Relaxed structures: Pnma SrIn2O4(100) on Cm ScAl3N4(010) [wurtzite (11-20)]

3 cells of SrIn2O4(100) on 2 of ScAl3N4(010), with [010] along [101]; the film is strained by +2.9% and −2.9% in the plane and +0.3% along its normal. The learned potential PET-MAD placed the film on the substrate, for up to three pairs of terminations. DFT then relaxed up to 6 Å on each side of the interface, with the rest of the substrate held and the rest of the film rigid, and the same atoms of each slab alone.

The strained slab of Pnma SrIn2O4(100) alone (48 In, 96 O and 24 Sr atoms), relaxed in r2SCAN+rVV10:
168
Lattice="0.0003 10.1111 0 -11.1839 0 0 0 0 32" pbc="T T F"
O -6.355 1.499 6.697
O -6.355 4.87 6.697
O -6.355 8.24 6.697
Sr -7.902 3.185 6.934
Sr -7.901 6.555 6.934
Sr -7.901 9.926 6.934
Sr -2.644 1.505 7.159
Sr -2.644 4.875 7.159
Sr -2.644 8.245 7.159
O -0.806 3.188 7.387
O -0.806 6.558 7.388
O -0.806 9.929 7.386
O -4.052 3.188 8.174
O -4.051 6.559 8.174
O -4.051 9.929 8.174
O -9.103 1.5 8.474
O -9.102 4.871 8.474
O -9.102 8.241 8.474
In -5.571 1.501 8.603
In -0.016 1.501 8.639
In -5.571 4.872 8.603
In -0.016 4.872 8.639
In -5.571 8.242 8.603
In -0.016 8.242 8.639
O -6.774 3.186 9.284
O -6.774 6.557 9.284
O -6.774 9.927 9.284
O -1.939 1.503 9.628
O -1.938 4.873 9.628
O -1.938 8.243 9.628
O -10.806 3.186 10.14
In -8.726 3.185 10.064
O -10.806 6.556 10.14
In -8.726 6.555 10.064
O -10.806 9.927 10.14
In -8.726 9.926 10.064
In -3.164 3.188 10.191
In -3.163 6.558 10.191
In -3.163 9.929 10.191
O -4.603 1.502 10.559
O -4.603 4.873 10.559
O -4.602 8.243 10.559
O -8.146 1.499 11.419
O -8.145 4.87 11.419
O -8.145 8.24 11.419
Sr -6.071 3.185 11.806
Sr -6.071 6.555 11.806
Sr -6.071 9.926 11.806
Sr -0.447 1.498 11.866
Sr -0.446 4.869 11.866
Sr -0.446 8.239 11.866
O -2.521 3.193 12.251
O -2.521 6.563 12.251
O -2.521 9.934 12.251
O -10.202 3.182 13.109
O -10.202 6.552 13.109
O -10.202 9.923 13.109
In -8.762 1.502 13.521
O -5.232 1.493 13.518
In -8.762 4.872 13.521
O -5.232 4.864 13.518
In -8.762 8.242 13.521
O -5.232 8.234 13.518
In -3.13 1.503 13.594
In -3.13 4.874 13.594
In -3.13 8.244 13.594
O -7.538 3.186 14.093
O -7.538 6.556 14.093
O -7.537 9.927 14.093
O -1.205 1.488 14.513
O -1.205 4.859 14.513
O -1.205 8.229 14.513
In -5.613 3.167 15.012
In -5.613 6.537 15.012
In -5.613 9.908 15.012
In -11.163 3.173 15.085
O -3.511 3.181 15.088
In -11.163 6.543 15.085
O -3.511 6.552 15.088
In -11.163 9.914 15.085
O -3.511 9.922 15.088
O -9.725 1.493 15.497
O -9.725 4.863 15.497
O -9.725 8.234 15.497
O -6.223 1.48 16.355
O -6.223 4.851 16.355
O -6.223 8.221 16.355
Sr -8.28 3.179 16.732
Sr -8.28 6.55 16.732
Sr -8.28 9.92 16.732
Sr -2.688 1.494 16.803
Sr -2.688 4.864 16.803
Sr -2.687 8.235 16.803
O -0.63 3.166 17.179
O -0.63 6.537 17.179
O -0.63 9.907 17.179
O -4.133 3.178 18.038
O -4.133 6.549 18.038
O -4.133 9.919 18.038
O -9.103 1.496 18.447
In -5.571 1.488 18.449
O -9.103 4.866 18.447
In -5.571 4.858 18.449
O -9.103 8.237 18.447
In -5.571 8.229 18.449
In -0.022 1.484 18.522
In -0.022 4.855 18.522
In -0.021 8.225 18.522
O -6.797 3.174 19.022
O -6.797 6.545 19.022
O -6.797 9.915 19.022
O -1.946 1.501 19.441
O -1.946 4.872 19.441
O -1.946 8.242 19.441
In -8.722 3.192 19.942
In -8.722 6.563 19.942
In -8.722 9.933 19.942
O -10.823 3.177 20.016
In -3.171 3.188 20.015
O -10.823 6.548 20.016
In -3.171 6.558 20.015
O -10.823 9.918 20.016
In -3.171 9.928 20.015
O -4.615 1.496 20.385
O -4.615 4.866 20.385
O -4.615 8.236 20.385
O -8.065 1.501 21.274
O -8.065 4.871 21.274
O -8.065 8.242 21.274
Sr -6.058 3.18 21.528
Sr -6.057 6.55 21.528
Sr -6.057 9.921 21.528
Sr -0.484 1.5 21.717
Sr -0.484 4.87 21.717
Sr -0.484 8.241 21.717
O -2.553 3.183 22.137
O -2.553 6.553 22.137
O -2.553 9.924 22.137
O -10.1 3.186 22.866
O -10.1 6.556 22.866
O -10.1 9.926 22.866
O -5.224 1.496 23.281
O -5.224 4.867 23.281
O -5.224 8.237 23.281
In -8.751 1.5 23.405
In -8.751 4.871 23.405
In -8.751 8.241 23.405
In -3.06 1.496 23.625
In -3.06 4.866 23.625
In -3.06 8.237 23.625
O -7.477 3.186 23.91
O -7.477 6.556 23.91
O -7.477 9.927 23.91
O -1.091 1.501 24.26
O -1.091 4.871 24.26
O -1.091 8.242 24.26
In -5.595 3.179 24.583
In -5.595 6.55 24.583
In -5.595 9.92 24.583
In -11.034 3.187 24.838
In -11.033 6.557 24.838
In -11.033 9.927 24.838
O -3.639 3.182 24.968
O -3.639 6.553 24.968
O -3.639 9.923 24.968
O -9.816 1.5 25.296
O -9.815 4.87 25.296
O -9.815 8.241 25.296

The interface (72 Al, 48 In, 96 N, 96 O, 24 Sc and 24 Sr atoms), relaxed in r2SCAN+rVV10:
360
Lattice="0.0003 10.1111 0 -11.1839 0 0 0 0 53.76" pbc="T T F"
Sc -8.468 4.989 7.367
Sc -2.876 4.989 7.367
N -6.631 9.406 7.449
N -1.039 9.406 7.449
N -8.326 1.934 7.734
N -2.735 1.934 7.734
N -6.542 4.471 7.651
N -0.95 4.471 7.651
N -8.405 6.927 7.728
N -2.813 6.927 7.728
Al -8.17 0.13 7.818
Al -2.578 0.13 7.818
Al -6.7 2.709 7.945
Al -1.108 2.709 7.945
Al -6.777 7.66 7.852
Al -1.185 7.66 7.852
Sc -11.158 10.06 9.043
Sc -5.566 10.06 9.043
N -9.457 4.414 9.062
N -3.865 4.414 9.062
Al -5.61 5.096 9.141
Al -0.018 5.096 9.141
N -11.178 2.033 9.239
N -5.586 2.033 9.239
Al -9.355 2.548 9.188
Al -3.763 2.548 9.188
N -11.182 7.06 9.196
N -5.59 7.06 9.196
Al -9.315 7.601 9.184
Al -3.723 7.601 9.184
N -9.179 9.515 9.182
N -3.587 9.515 9.182
Sc -8.412 5.04 10.72
Sc -2.819 5.04 10.72
N -6.603 9.48 10.72
N -1.011 9.48 10.72
Al -8.343 0.035 10.788
Al -2.751 0.035 10.788
N -8.364 2.008 10.793
N -2.772 2.008 10.793
Al -6.498 2.615 10.83
Al -0.906 2.615 10.83
N -6.408 4.523 10.785
N -0.816 4.523 10.785
N -8.4 7.117 10.808
N -2.808 7.117 10.808
Al -6.548 7.603 10.813
Al -0.956 7.603 10.813
N -11.182 2.079 12.374
N -5.59 2.079 12.374
Al -9.321 2.544 12.374
Al -3.729 2.544 12.374
N -9.426 4.414 12.374
N -3.834 4.414 12.374
Al -11.147 5.108 12.374
Al -5.555 5.108 12.374
N -11.145 7.068 12.374
N -5.553 7.068 12.374
Al -9.277 7.681 12.374
Al -3.685 7.681 12.374
N -9.186 9.583 12.374
N -3.594 9.583 12.374
Sc -11.182 10.11 12.374
Sc -5.59 10.11 12.374
Al -8.351 0.052 13.975
Al -2.759 0.052 13.975
N -8.349 2.012 13.975
N -2.757 2.012 13.975
Al -6.482 2.625 13.975
Al -0.89 2.625 13.975
N -6.39 4.527 13.975
N -0.798 4.527 13.975
Sc -8.386 5.054 13.975
Sc -2.795 5.054 13.975
N -8.385 7.134 13.975
N -2.793 7.134 13.975
Al -6.525 7.6 13.975
Al -0.933 7.6 13.975
N -6.63 9.47 13.975
N -1.038 9.47 13.975
N -11.182 2.079 15.575
N -5.59 2.079 15.575
Al -9.321 2.544 15.575
Al -3.729 2.544 15.575
N -9.426 4.414 15.575
N -3.834 4.414 15.575
Al -11.147 5.108 15.575
Al -5.555 5.108 15.575
N -11.145 7.068 15.575
N -5.553 7.068 15.575
Al -9.277 7.681 15.575
Al -3.685 7.681 15.575
N -9.186 9.583 15.575
N -3.594 9.583 15.575
Sc -11.182 10.11 15.575
Sc -5.59 10.11 15.575
Al -8.351 0.052 17.176
Al -2.759 0.052 17.176
N -8.349 2.012 17.176
N -2.757 2.012 17.176
Al -6.482 2.625 17.176
Al -0.89 2.625 17.176
N -6.39 4.527 17.176
N -0.798 4.527 17.176
Sc -8.386 5.054 17.176
Sc -2.795 5.054 17.176
N -8.385 7.134 17.176
N -2.793 7.134 17.176
Al -6.525 7.6 17.176
Al -0.933 7.6 17.176
N -6.63 9.47 17.176
N -1.038 9.47 17.176
N -11.182 2.079 18.777
N -5.59 2.079 18.777
Al -9.321 2.544 18.777
Al -3.729 2.544 18.777
N -9.426 4.414 18.777
N -3.834 4.414 18.777
Al -11.147 5.108 18.777
Al -5.555 5.108 18.777
N -11.145 7.068 18.777
N -5.553 7.068 18.777
Al -9.277 7.681 18.777
Al -3.685 7.681 18.777
N -9.186 9.583 18.777
N -3.594 9.583 18.777
Sc -11.182 10.11 18.777
Sc -5.59 10.11 18.777
N -8.361 7.111 20.332
N -2.785 7.114 20.345
Al -8.327 0.045 20.375
Al -2.763 0.049 20.38
N -8.354 2.011 20.361
N -2.768 2.015 20.369
Al -6.485 2.622 20.362
Al -0.906 2.615 20.354
N -6.395 4.527 20.398
N -0.81 4.519 20.367
Sc -8.38 5.035 20.394
Sc -2.814 5.035 20.415
Al -6.509 7.611 20.367
Al -0.939 7.608 20.354
N -6.593 9.49 20.429
N -1.02 9.483 20.407
N -5.632 2.081 21.937
N -0.009 2.069 21.932
Al -9.339 2.54 21.908
Al -3.78 2.542 21.94
Al -11.15 5.078 21.95
N -5.567 7.047 21.942
N -11.132 7.051 21.933
Al -9.264 7.655 21.866
Al -3.709 7.653 21.905
N -9.402 4.413 22.042
N -3.839 4.407 22.038
Al -5.569 5.081 22.047
N -9.169 9.553 21.966
N -3.607 9.561 21.957
Sc -11.162 10.104 22.034
Sc -5.607 0.007 22.119
N -2.812 1.998 23.53
Al -0.992 2.538 23.526
N -2.774 7.029 23.453
N -8.376 7.065 23.503
Al -6.507 7.598 23.55
Al -0.999 7.574 23.494
Al -8.361 0.033 23.611
Al -2.776 0.044 23.57
N -8.396 1.996 23.558
Al -6.485 2.566 23.598
N -0.813 4.445 23.552
N -1.027 9.435 23.627
N -6.381 4.494 23.724
Sc -8.347 4.993 23.693
Sc -2.832 4.958 23.733
N -6.662 9.433 23.732
Al -9.624 7.833 24.593
Al -9.713 2.595 24.737
Al -3.772 7.732 24.821
N -5.559 1.72 24.923
Al -3.988 2.577 24.949
Al -11.033 5.198 24.914
N -0.099 1.81 24.984
N -11.166 7 25.002
N -5.458 7.106 25.003
N -9.359 9.531 25.107
N -3.501 9.475 25.104
N -9.502 4.312 25.295
N -3.837 4.324 25.337
Al -5.404 5.273 25.376
Sc -5.435 9.878 25.44
Sc -0.217 9.995 25.384
Sr -7.713 7.393 27.035
O -6.107 5.405 27.053
Sr -7.983 0.692 27.161
Sr -7.98 3.979 27.272
O -6.053 9.246 27.373
O -6.199 2.375 27.685
O -9.523 2.342 28.188
O -9.429 5.795 28.194
O -9.451 9.126 28.195
In -5.247 4.057 28.644
O -3.175 7.526 28.616
O -3.202 0.771 28.705
O -3.188 4.106 28.726
In -5.278 0.826 28.788
In -10.856 4.106 28.826
In -10.778 7.463 28.765
In -5.205 7.624 28.782
In -10.848 0.75 28.892
O -0.757 5.814 29.299
O -0.758 9.144 29.256
O -0.77 2.438 29.383
O -7.228 7.464 29.459
O -7.264 0.693 29.686
O -7.216 4.129 29.696
In -2.8 5.819 29.916
In -2.797 2.445 30.012
In -2.768 9.204 29.955
O -4.961 5.853 30.107
O -4.926 9.191 30.233
In -8.357 2.413 30.301
O -4.921 2.43 30.288
In -8.375 5.795 30.271
In -8.386 9.132 30.273
O -9.813 0.726 30.72
O -9.806 4.095 30.667
O -9.783 7.468 30.667
O -2.168 7.488 31.439
O -2.123 0.723 31.473
O -2.144 4.128 31.482
Sr -0.18 2.427 31.919
Sr -5.631 4.127 31.897
Sr -0.196 5.792 31.892
Sr -0.181 9.153 31.908
Sr -5.649 0.743 31.964
Sr -5.627 7.476 31.957
O -7.705 2.425 32.342
O -7.701 5.814 32.317
O -7.701 9.141 32.319
O -4.231 2.423 33.165
O -4.231 5.793 33.165
O -4.231 9.164 33.165
O -10.445 0.735 33.574
In -2.791 0.743 33.577
O -10.445 4.105 33.574
In -2.791 4.113 33.577
O -10.445 7.475 33.574
In -2.791 7.483 33.577
In -8.343 0.744 33.65
In -8.343 4.115 33.65
In -8.343 7.485 33.65
O -1.567 2.427 34.149
O -1.567 5.797 34.149
O -1.567 9.168 34.149
O -6.418 0.729 34.569
O -6.418 4.1 34.569
O -6.418 7.47 34.569
In -10.826 2.408 35.068
O -8.724 2.422 35.144
In -5.192 2.414 35.141
In -10.826 5.778 35.068
O -8.724 5.793 35.144
In -5.192 5.784 35.141
In -10.826 9.149 35.068
O -8.724 9.163 35.144
In -5.192 9.155 35.141
O -3.754 0.734 35.553
O -3.754 4.104 35.553
O -3.754 7.475 35.553
O -0.252 0.721 36.411
O -0.252 4.092 36.411
O -0.252 7.462 36.411
Sr -2.309 2.42 36.788
Sr -2.309 5.791 36.788
Sr -2.309 9.161 36.788
Sr -7.901 0.735 36.859
Sr -7.901 4.106 36.859
Sr -7.9 7.476 36.859
O -5.843 2.408 37.236
O -5.843 5.778 37.236
O -5.843 9.148 37.236
O -9.346 2.42 38.094
O -9.346 5.79 38.094
O -9.346 9.16 38.094
In -10.784 0.729 38.505
O -3.132 0.737 38.503
In -10.784 4.099 38.505
O -3.132 4.107 38.503
In -10.784 7.47 38.505
O -3.132 7.478 38.503
In -5.235 0.726 38.578
In -5.235 4.096 38.578
In -5.234 7.466 38.578
O -0.826 2.415 39.078
O -0.826 5.786 39.078
O -0.826 9.156 39.078
O -7.159 0.742 39.497
O -7.159 4.113 39.497
O -7.159 7.483 39.497
In -2.751 2.433 39.998
In -2.751 5.804 39.998
In -2.751 9.174 39.998
In -8.384 2.429 40.071
O -4.852 2.418 40.072
In -8.384 5.799 40.071
O -4.852 5.789 40.072
In -8.384 9.169 40.071
O -4.852 9.159 40.072
O -9.822 0.738 40.482
O -9.822 4.109 40.482
O -9.822 7.479 40.482
O -2.133 0.743 41.317
O -2.133 4.113 41.317
O -2.133 7.483 41.317
Sr -5.789 0.74 41.747
Sr -0.033 2.424 41.734
Sr -5.789 4.111 41.747
Sr -0.033 5.794 41.734
Sr -5.789 7.481 41.747
Sr -0.033 9.164 41.734
O -7.737 2.427 42.162
O -7.737 5.797 42.162
O -7.737 9.168 42.162
O -4.212 2.425 43.009
O -4.212 5.796 43.009
O -4.212 9.166 43.009
O -10.534 0.739 43.441
In -2.787 0.74 43.352
O -10.534 4.11 43.441
In -2.787 4.11 43.352
O -10.534 7.48 43.441
In -2.787 7.48 43.352
In -8.389 0.738 43.677
In -8.388 4.108 43.677
In -8.388 7.479 43.677
O -1.671 2.424 44.025
O -1.671 5.795 44.025
O -1.67 9.165 44.025
O -6.333 0.743 44.3
O -6.333 4.113 44.3
O -6.333 7.484 44.3
O -8.757 2.423 44.94
In -5.254 2.428 44.871
O -8.757 5.794 44.94
In -5.254 5.798 44.871
O -8.757 9.164 44.94
In -5.254 9.168 44.871
In -10.815 2.423 44.964
In -10.815 5.794 44.964
In -10.814 9.164 44.964
O -3.937 0.735 45.643
O -3.937 4.105 45.643
O -3.937 7.475 45.643
O -0.541 0.735 46.149
O -0.54 4.105 46.149
O -0.54 7.476 46.149
Sr -2.228 2.42 46.433
Sr -2.228 5.79 46.433
Sr -2.228 9.161 46.433

The strained slab of Pnma SrIn2O4(100) alone (48 In, 96 O and 24 Sr atoms), relaxed in r2SCAN+rVV10:
168
Lattice="0.0003 10.1111 0 -11.1839 0 0 0 0 33.6" pbc="T T F"
Sr -7.818 0.735 7.199
Sr -7.818 4.105 7.199
Sr -7.818 7.476 7.199
O -6.118 2.42 7.466
O -6.118 5.791 7.466
O -6.117 9.161 7.466
O -9.505 2.42 7.993
O -9.505 5.791 7.993
O -9.505 9.161 7.993
In -5.216 0.735 8.667
O -3.152 0.735 8.674
In -5.216 4.106 8.667
O -3.152 4.106 8.674
In -5.216 7.476 8.667
O -3.151 7.476 8.674
In -10.832 0.736 8.767
In -10.832 4.107 8.767
In -10.832 7.477 8.766
O -0.732 2.422 9.314
O -0.732 5.792 9.315
O -0.732 9.162 9.314
O -7.253 0.736 9.591
O -7.253 4.106 9.591
O -7.253 7.476 9.591
In -2.779 2.421 9.947
In -2.779 5.791 9.947
In -2.779 9.161 9.947
O -4.927 2.421 10.182
O -4.927 5.791 10.182
O -4.927 9.161 10.182
In -8.359 2.421 10.272
In -8.359 5.792 10.272
In -8.359 9.162 10.272
O -9.788 0.737 10.616
O -9.788 4.107 10.616
O -9.788 7.477 10.616
O -2.127 0.737 11.451
O -2.127 4.107 11.45
O -2.127 7.478 11.451
Sr -5.608 0.734 11.9
Sr -0.177 2.422 11.881
Sr -5.608 4.105 11.9
Sr -0.177 5.793 11.881
Sr -5.608 7.475 11.9
Sr -0.177 9.163 11.881
O -7.696 2.424 12.302
O -7.696 5.794 12.302
O -7.696 9.164 12.302
O -4.213 2.421 13.141
O -4.213 5.791 13.141
O -4.213 9.162 13.141
O -10.428 0.732 13.55
In -8.325 0.742 13.627
In -2.774 0.741 13.553
O -10.428 4.103 13.55
In -8.325 4.113 13.627
In -2.774 4.111 13.553
O -10.428 7.473 13.55
In -8.325 7.483 13.627
In -2.774 7.481 13.553
O -1.549 2.425 14.126
O -1.549 5.795 14.126
O -1.549 9.166 14.126
O -6.4 0.727 14.545
O -6.4 4.098 14.545
O -6.4 7.468 14.545
In -10.809 2.406 15.045
In -10.809 5.776 15.045
In -10.808 9.147 15.045
O -8.707 2.42 15.121
In -5.175 2.412 15.118
O -8.707 5.791 15.121
In -5.175 5.782 15.118
O -8.707 9.161 15.121
In -5.175 9.152 15.118
O -3.736 0.732 15.53
O -3.736 4.102 15.53
O -3.736 7.473 15.53
O -0.234 0.719 16.387
O -0.234 4.09 16.387
O -0.234 7.46 16.387
Sr -7.883 0.733 16.836
Sr -2.292 2.418 16.765
Sr -7.883 4.103 16.836
Sr -2.292 5.789 16.765
Sr -7.883 7.474 16.836
Sr -2.292 9.159 16.765
O -5.825 2.405 17.212
O -5.825 5.776 17.212
O -5.825 9.146 17.212
O -9.329 2.417 18.07
O -9.329 5.788 18.07
O -9.329 9.158 18.07
In -10.767 0.727 18.482
O -3.115 0.735 18.48
In -10.767 4.097 18.482
O -3.115 4.105 18.48
In -10.767 7.468 18.482
O -3.115 7.476 18.48
In -5.217 0.724 18.555
In -5.217 4.094 18.555
In -5.217 7.464 18.555
O -0.809 2.413 19.055
O -0.809 5.784 19.055
O -0.808 9.154 19.055
O -7.142 0.74 19.473
O -7.142 4.111 19.473
O -7.142 7.481 19.473
In -8.367 2.427 20.048
O -4.835 2.416 20.049
In -2.733 2.431 19.974
In -8.366 5.797 20.048
O -4.835 5.787 20.049
In -2.733 5.802 19.974
In -8.366 9.167 20.048
O -4.835 9.157 20.049
In -2.733 9.172 19.974
O -9.805 0.736 20.459
O -9.805 4.107 20.459
O -9.805 7.477 20.459
O -2.116 0.741 21.294
O -2.116 4.111 21.294
O -2.116 7.481 21.294
Sr -5.772 0.738 21.723
Sr -0.015 2.422 21.71
Sr -5.772 4.109 21.723
Sr -0.015 5.792 21.71
Sr -5.771 7.479 21.723
Sr -0.015 9.162 21.71
O -7.72 2.425 22.138
O -7.72 5.795 22.138
O -7.72 9.166 22.138
O -4.195 2.423 22.985
O -4.194 5.794 22.985
O -4.194 9.164 22.985
In -2.77 0.738 23.329
In -2.769 4.108 23.329
In -2.769 7.478 23.329
O -10.516 0.737 23.417
O -10.516 4.108 23.417
O -10.516 7.478 23.417
In -8.371 0.736 23.654
In -8.371 4.106 23.654
In -8.371 7.476 23.654
O -1.653 2.422 24.002
O -1.653 5.793 24.002
O -1.653 9.163 24.002
O -6.316 0.741 24.276
O -6.316 4.111 24.276
O -6.316 7.482 24.276
In -5.237 2.425 24.848
In -5.236 5.796 24.848
In -5.236 9.166 24.848
In -10.797 2.421 24.94
O -8.74 2.421 24.916
In -10.797 5.792 24.94
O -8.739 5.791 24.916
In -10.797 9.162 24.94
O -8.739 9.162 24.916
O -3.919 0.733 25.619
O -3.919 4.103 25.619
O -3.919 7.473 25.619
O -0.523 0.733 26.126
O -0.523 4.103 26.126
O -0.523 7.473 26.126
Sr -2.211 2.418 26.409
Sr -2.211 5.788 26.409
Sr -2.211 9.159 26.409
